Relaxed structures: Pnnm PtGe2(110) on P63/mmc Er(10-10)

4 cells of PtGe2(110) on 5 of Er(10-10), with [1-1-1] along [2-423]; the film is strained by +0.6% and −1.8% in the plane and +0.6% along its normal. The learned potential PET-MAD placed the film on the substrate, for up to three pairs of terminations. DFT then relaxed up to 6 Å on each side of the interface, with the rest of the substrate held and the rest of the film rigid, and the same atoms of each slab alone.

The interface (40 Er, 48 Ge and 24 Pt atoms), relaxed in r2SCAN+rVV10:
112
Lattice="-7.1369 5.5164 0 -3.5685 -11.0329 0 0 0 38.4" pbc="T T F"
Er -5.364 -6.897 7.401
Er -8.933 -1.381 7.401
Er -5.364 -1.381 7.401
Er -1.796 -1.381 7.401
Er -5.364 4.136 7.401
Er -3.58 -9.659 8.542
Er -7.149 -4.142 8.542
Er -3.58 -4.142 8.542
Er -7.149 1.374 8.542
Er -3.58 1.374 8.542
Er -7.143 -6.897 10.517
Er -3.574 -6.897 10.517
Er -7.143 -1.381 10.517
Er -3.574 -1.381 10.517
Er -7.143 4.136 10.517
Er -8.926 -4.14 11.619
Er -5.357 -4.14 11.619
Er -1.789 -4.14 11.619
Er -5.357 1.377 11.619
Er -1.789 1.377 11.619
Er -5.324 -1.317 13.376
Er -5.318 -6.999 13.484
Er -8.859 -6.928 13.685
Er -8.89 -1.306 13.806
Er -1.774 -1.344 13.92
Er -7.18 -4.082 14.409
Er -3.431 -9.655 14.679
Er -7.192 1.414 14.679
Er -3.798 -4.083 14.825
Er -3.737 1.223 15.133
Er -6.431 -6.535 16.354
Er -6.012 -1.623 16.371
Er -6.478 4.157 17.082
Er -2.852 -6.331 17.303
Er -4.737 -9.466 17.529
Er -2.69 -1.975 17.494
Er -8.674 -3.909 17.728
Er -7.147 1.113 18.147
Ge -7.703 -6.304 18.733
Ge -5.314 -7.023 18.817
Ge -7.381 -1.701 18.836
Er -5.422 -4.036 18.868
Er -3.954 1.795 18.949
Ge -4.849 -1.025 19.053
Ge -3.534 -10.589 19.809
Ge -2.219 -4.713 19.76
Ge -0.992 -2.193 19.802
Ge -2.828 -7.953 19.905
Pt -2.24 -0.16 20.679
Pt -5.987 2.546 20.73
Pt -4.137 -5.915 20.773
Pt -7.727 -3.12 20.845
Pt -3.451 -2.685 20.775
Pt -6.825 -0.134 20.785
Pt -5.167 -8.556 20.853
Pt -8.602 -5.81 20.909
Ge -6.394 -6.508 21.767
Ge -5.489 -3.811 21.752
Ge -4.627 -0.782 21.803
Ge -3.804 1.766 21.809
Ge -7.934 -1.426 22.708
Ge -7.134 1.436 22.739
Ge -8.908 -4.181 22.789
Ge -6.219 4.099 22.777
Ge -2.379 -3.282 23.008
Ge -4.105 -8.855 23.079
Ge -3.132 -6.108 23.072
Ge -1.387 -0.568 23.054
Ge -6.521 -6.461 24.223
Ge -5.629 -3.727 24.195
Ge -3.851 1.812 24.228
Ge -4.751 -0.943 24.257
Pt -4.319 -7.255 25.046
Pt -7.887 -4.495 25.047
Pt -3.427 -4.496 25.046
Pt -6.995 -1.736 25.047
Pt -2.535 -1.738 25.046
Pt -6.102 1.022 25.047
Pt -1.643 1.02 25.046
Pt -5.21 3.78 25.047
Ge -10.131 -5.276 25.846
Ge -9.239 -2.518 25.846
Ge -8.347 0.24 25.846
Ge -7.455 2.999 25.846
Ge -5.465 -8.411 27.02
Ge -4.573 -5.652 27.02
Ge -3.681 -2.894 27.02
Ge -2.788 -0.136 27.02
Ge -7.787 -7.613 27.33
Ge -6.895 -4.855 27.33
Ge -6.003 -2.096 27.33
Ge -5.111 0.662 27.33
Ge -10.23 -5.236 28.314
Ge -9.338 -2.478 28.314
Ge -8.446 0.28 28.314
Ge -7.554 3.038 28.314
Pt -4.392 -8.796 29.265
Pt -8.019 -6.019 29.265
Pt -3.5 -6.037 29.265
Pt -7.127 -3.261 29.265
Pt -2.608 -3.279 29.265
Pt -6.235 -0.503 29.265
Pt -1.716 -0.521 29.265
Pt -5.343 2.255 29.265
Ge -5.795 -6.801 29.985
Ge -4.903 -4.043 29.985
Ge -4.011 -1.284 29.985
Ge -3.119 1.474 29.985
Ge -9.249 -4.085 30.721
Ge -8.357 -1.327 30.721
Ge -7.465 1.431 30.721
Ge -6.573 4.189 30.721

The strained slab of Pnnm PtGe2(110) alone (48 Ge and 24 Pt atoms), relaxed in r2SCAN+rVV10:
72
Lattice="-7.1369 5.5164 0 -3.5685 -11.0329 0 0 0 25.6" pbc="T T F"
Ge -7.347 -7.625 7.238
Ge -6.455 -4.867 7.238
Ge -5.562 -2.108 7.238
Ge -4.67 0.65 7.238
Ge -3.672 -10.384 7.832
Ge -2.779 -7.626 7.832
Ge -1.887 -4.868 7.832
Ge -0.995 -2.11 7.832
Pt -5.08 -8.388 8.569
Pt -8.584 -5.65 8.583
Pt -4.188 -5.63 8.569
Pt -7.691 -2.892 8.582
Pt -3.296 -2.872 8.569
Pt -6.799 -0.134 8.583
Pt -2.404 -0.114 8.569
Pt -5.907 2.625 8.582
Ge -6.366 -6.425 9.559
Ge -5.474 -3.667 9.559
Ge -4.582 -0.908 9.559
Ge -3.69 1.85 9.559
Ge -8.823 -4.061 10.525
Ge -7.931 -1.303 10.525
Ge -7.039 1.456 10.525
Ge -6.147 4.214 10.525
Ge -4.005 -8.764 10.823
Ge -3.112 -6.006 10.823
Ge -2.22 -3.248 10.823
Ge -1.328 -0.49 10.823
Ge -6.465 -6.398 12.005
Ge -5.572 -3.639 12.005
Ge -4.68 -0.881 12.005
Ge -3.788 1.877 12.005
Pt -4.255 -7.181 12.802
Pt -7.822 -4.422 12.802
Pt -3.363 -4.423 12.802
Pt -6.93 -1.663 12.802
Pt -2.471 -1.665 12.802
Pt -6.038 1.095 12.802
Pt -1.579 1.093 12.802
Pt -5.146 3.853 12.802
Ge -10.067 -5.203 13.602
Ge -9.174 -2.445 13.602
Ge -8.282 0.313 13.602
Ge -7.39 3.072 13.602
Ge -5.4 -8.338 14.776
Ge -4.508 -5.579 14.776
Ge -3.616 -2.821 14.776
Ge -2.724 -0.063 14.776
Ge -7.723 -7.54 15.086
Ge -6.831 -4.782 15.086
Ge -5.939 -2.023 15.086
Ge -5.046 0.735 15.086
Ge -10.166 -5.163 16.069
Ge -9.274 -2.405 16.069
Ge -8.382 0.353 16.069
Ge -7.49 3.112 16.069
Pt -4.327 -8.722 17.021
Pt -3.435 -5.964 17.021
Pt -7.955 -5.946 17.02
Pt -7.063 -3.188 17.02
Pt -2.543 -3.206 17.021
Pt -6.171 -0.43 17.02
Pt -1.651 -0.448 17.021
Pt -5.279 2.329 17.02
Ge -5.731 -6.728 17.741
Ge -4.839 -3.97 17.741
Ge -3.946 -1.211 17.741
Ge -3.054 1.547 17.741
Ge -9.185 -4.012 18.476
Ge -8.293 -1.254 18.476
Ge -7.4 1.504 18.476
Ge -6.508 4.262 18.476
